Relaxed crystal structures

CsCuZnF6 (Cm), relaxed in r2SCAN+U:
{"group": "Cm", "cell": {"a": 12.619, "b": 7.222, "c": 14.527, "beta": 125.37}, "sites": [["Cs", "2a", 0.125, 0, 0.1875], ["Cs", "2a", 0.8772, 0, 0.3153], ["Cs", "2a", 0.1101, 0, 0.6739], ["Cs", "2a", 0.8594, 0, 0.7961], ["Cu", "4b", 0.2455, 0.2505, -0.0057], ["Cu", "2a", 0.4952, 0, 0.2398], ["Cu", "2a", 0.4945, 0, 0.4897], ["Zn", "2a", 0.4932, 0, -0.0095], ["Zn", "4b", 0.247, 0.2498, 0.4922], ["Zn", "2a", 0.4875, 0, 0.7408], ["F", "2a", 0.1865, 0, 0.959], ["F", "4b", 0.3716, 0.2086, 0.9671], ["F", "4b", 0.3676, 0.1901, 0.1509], ["F", "2a", 0.5618, 0, 0.1526], ["F", "2a", 0.8161, 0, 0.5113], ["F", "4b", 0.6159, 0.1874, 0.5259], ["F", "4b", 0.6114, 0.1905, 0.3254], ["F", "2a", 0.4331, 0, 0.332], ["F", "2a", 0.1721, 0, 0.4547], ["F", "4b", 0.3685, 0.1835, 0.4477], ["F", "4b", 0.3752, 0.2098, 0.6553], ["F", "2a", 0.5553, 0, 0.6431], ["F", "2a", 0.8065, 0, 0.0332], ["F", "4b", 0.6228, 0.2044, 0.0261], ["F", "4b", 0.6265, 0.1916, 0.8417], ["F", "2a", 0.4146, 0, 0.8312]]}

CsCuMgF6 (Cm), relaxed in r2SCAN+U:
{"group": "Cm", "cell": {"a": 12.498, "b": 7.193, "c": 14.438, "beta": 125.28}, "sites": [["Cs", "2a", 0.125, 0, 0.1875], ["Cs", "2a", 0.8804, 0, 0.319], ["Cs", "2a", 0.109, 0, 0.6721], ["Cs", "2a", 0.8584, 0, 0.7909], ["Cu", "4b", 0.2445, 0.2508, -0.0066], ["Cu", "2a", 0.4961, 0, 0.2407], ["Cu", "2a", 0.4934, 0, 0.4908], ["Mg", "2a", 0.4923, 0, -0.0098], ["Mg", "4b", 0.2462, 0.2498, 0.4929], ["Mg", "2a", 0.4849, 0, 0.7403], ["F", "2a", 0.1838, 0, 0.9586], ["F", "4b", 0.3723, 0.2056, 0.9679], ["F", "4b", 0.3664, 0.1889, 0.1505], ["F", "2a", 0.5623, 0, 0.1529], ["F", "2a", 0.8095, 0, 0.5098], ["F", "4b", 0.6144, 0.1877, 0.5245], ["F", "4b", 0.6101, 0.1928, 0.325], ["F", "2a", 0.4317, 0, 0.3318], ["F", "2a", 0.1738, 0, 0.4554], ["F", "4b", 0.3668, 0.1836, 0.4485], ["F", "4b", 0.3734, 0.2049, 0.6526], ["F", "2a", 0.556, 0, 0.6447], ["F", "2a", 0.808, 0, 0.0332], ["F", "4b", 0.6222, 0.2011, 0.0258], ["F", "4b", 0.6267, 0.192, 0.8408], ["F", "2a", 0.4194, 0, 0.8334]]}

Cu5Al3F24 (C2/m), relaxed in r2SCAN+U:
{"group": "C2/m", "cell": {"a": 11.96, "b": 7.003, "c": 13.799, "beta": 124.83}, "sites": [["Cu", "2a", 0, 0, 0], ["Cu", "8j", 0.7486, 0.2503, 0.7477], ["Al", "2c", 0, 0, 0.5], ["Al", "4i", 0.999, 0, 0.748], ["F", "4i", 0.6794, 0, 0.7144], ["F", "8j", 0.8765, 0.1839, 0.7154], ["F", "8j", 0.8724, 0.1931, 0.909], ["F", "4i", 0.0615, 0, 0.9019], ["F", "4i", 0.3188, 0, 0.7818], ["F", "8j", 0.1217, 0.1847, 0.7812], ["F", "8j", 0.1232, 0.1848, 0.5877], ["F", "4i", 0.9438, 0, 0.5964]]}

Cs3Cu5Mg3F24 (Cm), relaxed in r2SCAN+U:
{"group": "Cm", "cell": {"a": 12.461, "b": 7.167, "c": 14.36, "beta": 125.46}, "sites": [["Cs", "2a", 0.125, 0, 0.1875], ["Cs", "2a", 0.1045, 0, 0.6613], ["Cs", "2a", 0.8583, 0, 0.799], ["Cu", "4b", 0.2397, 0.2499, -0.0095], ["Cu", "2a", 0.488, 0, 0.239], ["Cu", "4b", 0.2371, 0.2504, 0.4872], ["Mg", "2a", 0.4891, 0, -0.0118], ["Mg", "2a", 0.488, 0, 0.4892], ["Mg", "2a", 0.4884, 0, 0.7389], ["F", "2a", 0.1788, 0, 0.9586], ["F", "4b", 0.3644, 0.2028, 0.9607], ["F", "4b", 0.3648, 0.192, 0.1482], ["F", "2a", 0.5536, 0, 0.1511], ["F", "2a", 0.7987, 0, 0.5185], ["F", "4b", 0.618, 0.1963, 0.5222], ["F", "4b", 0.6094, 0.193, 0.3295], ["F", "2a", 0.4218, 0, 0.3263], ["F", "2a", 0.1753, 0, 0.456], ["F", "4b", 0.3562, 0.1963, 0.4525], ["F", "4b", 0.3623, 0.2017, 0.6422], ["F", "2a", 0.5597, 0, 0.65], ["F", "2a", 0.8011, 0, 0.0228], ["F", "4b", 0.6153, 0.203, 0.0206], ["F", "4b", 0.6173, 0.2006, 0.8354], ["F", "2a", 0.4157, 0, 0.8271]]}

Rb2BiCu3F11 (Cm), relaxed in r2SCAN+U:
{"group": "Cm", "cell": {"a": 12.176, "b": 7.181, "c": 7.068, "beta": 115.3}, "sites": [["Rb", "2a", 0.108, 0, 0.324], ["Rb", "2a", 0.8503, 0, 0.6179], ["Bi", "2a", 0.5288, 0, 0.6014], ["Cu", "2a", 0.5469, 0, 0.0522], ["Cu", "4b", 0.2992, 0.2485, 0.0412], ["F", "2a", 0.2514, 0, 1.0414], ["F", "4b", 0.4261, 0.189, 0.9494], ["F", "2a", 0.8547, 0, 0.0581], ["F", "4b", 0.6677, 0.1871, 0.1144], ["F", "2a", 0.5889, 0, 0.3691], ["F", "4b", 0.4167, 0.2234, 0.3982], ["F", "4b", 0.6729, 0.211, 0.7023]]}

Cs4Cu5Al3F24 (C2/m), relaxed in r2SCAN+U:
{"group": "C2/m", "cell": {"a": 12.437, "b": 7.048, "c": 14.356, "beta": 124.09}, "sites": [["Cs", "4i", 0.6284, 0, 0.9363], ["Cs", "4i", 0.6292, 0, 0.4386], ["Cu", "2a", 0, 0, 0], ["Cu", "8j", 0.7489, 0.2503, 0.7477], ["Al", "2c", 0, 0, 0.5], ["Al", "4i", 0.9997, 0, 0.7483], ["F", "4i", 0.6796, 0, 0.7142], ["F", "8j", 0.8805, 0.1804, 0.7105], ["F", "8j", 0.8751, 0.1898, 0.9179], ["F", "4i", 0.0502, 0, 0.8959], ["F", "4i", 0.3183, 0, 0.7795], ["F", "8j", 0.1178, 0.1817, 0.7852], ["F", "8j", 0.1193, 0.1808, 0.5772], ["F", "4i", 0.9549, 0, 0.6026]]}

Na2Cu2F7 (Imma), relaxed in r2SCAN+U:
{"group": "Imma", "cell": {"a": 7.315, "b": 10.073, "c": 7.207}, "sites": [["Na", "4d", 0.25, 0.25, 0.75], ["Na", "4a", 0, 0, 0], ["Cu", "4c", 0.25, 0.25, 0.25], ["Cu", "4b", 0, 0, 0.5], ["F", "4e", 0, 0.25, 0.1888], ["F", "8h", 0, 0.4056, 0.725], ["F", "16j", 0.2227, 0.3793, 0.4347]]}

CuScF6 (Cm), relaxed in r2SCAN+U:
{"group": "Cm", "cell": {"a": 12.74, "b": 7.371, "c": 14.747, "beta": 125.34}, "sites": [["Cu", "4b", 0.25, 0.2489, 0], ["Cu", "2a", 0.4853, 0, 0.2389], ["Cu", "2a", 0.4901, 0, 0.4847], ["Sc", "2a", 0.498, 0, -0.0022], ["Sc", "4b", 0.2408, 0.2509, 0.4865], ["Sc", "2a", 0.5043, 0, 0.7459], ["F", "2a", 0.1958, 0, 0.9699], ["F", "4b", 0.3722, 0.1969, 0.9716], ["F", "4b", 0.3671, 0.188, 0.1519], ["F", "2a", 0.5532, 0, 0.1552], ["F", "2a", 0.8131, 0, 0.5188], ["F", "4b", 0.6123, 0.178, 0.5185], ["F", "4b", 0.6066, 0.1795, 0.3273], ["F", "2a", 0.4285, 0, 0.3324], ["F", "2a", 0.1713, 0, 0.4546], ["F", "4b", 0.3678, 0.1774, 0.4527], ["F", "4b", 0.371, 0.1863, 0.6467], ["F", "2a", 0.552, 0, 0.6369], ["F", "2a", 0.8032, 0, 0.0295], ["F", "4b", 0.6262, 0.1951, 0.0265], ["F", "4b", 0.6313, 0.1931, 0.8486], ["F", "2a", 0.4345, 0, 0.8384]]}

Rb2Cu3SbF11 (Cm), relaxed in r2SCAN+U:
{"group": "Cm", "cell": {"a": 12.151, "b": 7.162, "c": 7.001, "beta": 116.93}, "sites": [["Rb", "2a", 0.108, 0, 0.324], ["Rb", "2a", 0.8392, 0, 0.6068], ["Sb", "2a", 0.5202, 0, 0.5956], ["Cu", "2a", 0.5312, 0, 0.0299], ["Cu", "4b", 0.2848, 0.2481, 0.0365], ["F", "2a", 0.2274, 0, 1.0096], ["F", "4b", 0.4095, 0.1935, 0.9448], ["F", "2a", 0.8441, 0, 0.0752], ["F", "4b", 0.6571, 0.1876, 0.1173], ["F", "2a", 0.561, 0, 0.3555], ["F", "4b", 0.4004, 0.2027, 0.4047], ["F", "4b", 0.6568, 0.203, 0.6823]]}

Cs2Cu3AuF11 (P1), relaxed in r2SCAN+U:
{"group": "P1", "cell": {"a": 7.152, "b": 7.169, "c": 7.559, "alpha": 65.11, "beta": 62.48, "gamma": 60.78}, "sites": [["Cs", "1a", 0, 0, 0], ["Cs", "1a", 0.2404, 0.1948, 0.3613], ["Cu", "1a", 0.1038, 0.5969, 0.6875], ["Cu", "1a", 0.6141, 0.6005, 0.6683], ["Cu", "1a", 0.6236, 0.1022, 0.6412], ["Au", "1a", 0.609, 0.5951, 0.1696], ["F", "1a", 0.2853, 0.7259, 0.3018], ["F", "1a", 0.2949, 0.2979, 0.704], ["F", "1a", 0.3053, 0.6597, 0.731], ["F", "1a", 0.5113, 0.8796, 0.7175], ["F", "1a", 0.5534, 0.4728, 0.02], ["F", "1a", 0.6597, 0.7338, 0.3073], ["F", "1a", 0.6814, 0.1658, 0.3457], ["F", "1a", 0.7153, 0.3163, 0.6289], ["F", "1a", 0.8951, 0.8844, 0.7173], ["F", "1a", 0.9221, 0.5491, 0.602], ["F", "1a", 0.9336, 0.4675, 0.0409]]}

Cs2BiCu3F11 (Cm), relaxed in HSE06:
{"group": "Cm", "cell": {"a": 12.488, "b": 7.289, "c": 7.517, "beta": 117.17}, "sites": [["Cs", "2a", 0.108, 0, 0.324], ["Cs", "2a", 0.8774, 0, 0.6548], ["Bi", "2a", 0.529, 0, 0.5725], ["Cu", "2a", 0.5331, 0, 0.0399], ["Cu", "4b", 0.2833, 0.248, 0.0265], ["F", "2a", 0.2352, 0, 0.0181], ["F", "4b", 0.4156, 0.1882, 0.9697], ["F", "2a", 0.8351, 0, 0.0475], ["F", "4b", 0.6447, 0.1863, 0.0616], ["F", "2a", 0.5883, 0, 0.3572], ["F", "4b", 0.4079, 0.2137, 0.3801], ["F", "4b", 0.6683, 0.2121, 0.6817]]}

Fr2BiCu3F11 (Pm), relaxed in r2SCAN+U:
{"group": "Pm", "cell": {"a": 7.455, "b": 7.341, "c": 10.51, "beta": 90.65}, "sites": [["Fr", "1a", 0, 0, 0], ["Fr", "1b", 0.0386, 0.5, 0.7389], ["Fr", "1a", 0.4632, 0, 0.2212], ["Fr", "1b", 0.5953, 0.5, 0.5043], ["Bi", "1a", 0.2927, 0, 0.5997], ["Bi", "1b", 0.6614, 0.5, 0.1029], ["Cu", "2c", 0.0182, 0.2518, 0.3567], ["Cu", "1b", 0.2011, 0.5, 0.0869], ["Cu", "2c", 0.5185, 0.2449, 0.8501], ["Cu", "1a", 0.8241, 0, 0.6325], ["F", "1a", 0.0055, 0, 0.3009], ["F", "1b", 0.0165, 0.5, 0.4159], ["F", "2c", 0.1551, 0.309, 0.2061], ["F", "2c", 0.2822, 0.3194, 0.9741], ["F", "2c", 0.2869, 0.1943, 0.4483], ["F", "2c", 0.3876, 0.2765, 0.6958], ["F", "1a", 0.4165, 0, 0.8449], ["F", "1a", 0.5597, 0, 0.5478], ["F", "1b", 0.6021, 0.5, 0.8604], ["F", "2c", 0.6472, 0.2145, 0.006], ["F", "2c", 0.7572, 0.312, 0.2493], ["F", "2c", 0.7717, 0.1832, 0.7512], ["F", "1b", 0.9143, 0.5, 0.0268], ["F", "2c", 0.9289, 0.1854, 0.5259]]}

Fr2BiCu3F11 (Cm), relaxed in r2SCAN+U:
{"group": "Cm", "cell": {"a": 12.741, "b": 7.306, "c": 7.773, "beta": 126.82}, "sites": [["Fr", "2a", 0.105, 0, 0.315], ["Fr", "2a", 0.8939, 0, 0.644], ["Bi", "2a", 0.4677, 0, 0.4229], ["Cu", "2a", 0.492, 0, -0.031], ["Cu", "4b", 0.2462, 0.264, -0.0234], ["F", "2a", 0.2495, 0, 1.0883], ["F", "4b", 0.3796, 0.202, 0.9429], ["F", "4b", 0.6102, 0.1883, 0.0044], ["F", "2a", 0.5959, 0, 0.3174], ["F", "4b", 0.3825, 0.2962, 0.2819], ["F", "2a", 0.3938, 0, 0.6224], ["F", "4b", 0.6254, 0.2054, 0.6736]]}
